Relaxed point defects in Sc6Nb21C26 (Fm-3m)

Each is one defect in a periodic cell, named by the atoms that it adds and removes. Nearby atoms may have rearranged, and its site needn't be the most stable one. Unless it was free, the lattice is the bulk crystal's, which may come from another functional.

One interstitial H atom (C26HNb21Sc6), relaxed in r2SCAN with the lattice free:
54
Lattice="6.7536 0 -6.7536 -6.7536 -6.7536 0 0 6.7536 -6.7536" pbc="T T T"
C 2.264 2.262 -13.499
C 4.463 4.461 -13.499
H 6.74 6.738 -13.499
Nb 2.227 2.225 -11.259
Nb 4.5 4.498 -11.259
Sc -0.013 -0.015 -11.163
C 2.264 -0.015 -11.222
C 4.491 2.234 -11.249
C -0.013 2.262 -11.222
C 2.236 4.488 -11.249
C 6.74 4.461 -11.222
C 4.463 6.738 -11.222
Nb -0.013 -2.252 -8.982
C 2.236 -2.265 -8.995
Nb -2.25 -0.015 -8.982
C -0.013 -0.015 -8.981
Nb 2.223 -0.015 -8.982
C 4.463 -0.015 -9.022
C -2.263 2.234 -8.995
Nb -0.013 2.221 -8.982
C 2.236 2.234 -8.995
Nb 4.5 2.225 -8.985
C 6.74 2.262 -9.022
C -0.013 4.461 -9.022
Nb 2.227 4.498 -8.985
C 4.491 4.488 -8.995
C 2.264 6.738 -9.022
Sc -0.013 -4.433 -6.745
Nb -2.25 -2.252 -6.745
C -0.013 -2.252 -6.745
Nb 2.223 -2.252 -6.745
Sc -4.431 -0.015 -6.745
C -2.249 -0.015 -6.745
Nb -0.013 -0.015 -6.745
C 2.223 -0.015 -6.745
Sc 4.404 -0.015 -6.745
Nb -2.25 2.221 -6.745
C -0.013 2.221 -6.745
Nb 2.223 2.221 -6.745
C 4.463 2.262 -6.745
Sc -0.013 4.402 -6.745
C 2.264 4.461 -6.745
Nb -2.253 -4.529 -4.505
Nb -4.527 -2.255 -4.505
C -2.263 -2.265 -4.495
Nb -0.013 -2.252 -4.509
Nb -2.25 -0.015 -4.509
C -0.013 -0.015 -4.509
Nb 2.223 -0.015 -4.509
Nb -0.013 2.221 -4.509
C 2.236 2.234 -4.495
Sc -0.013 -0.015 -2.328
Nb -4.527 -4.529 -2.231
Nb -2.253 -2.255 -2.231
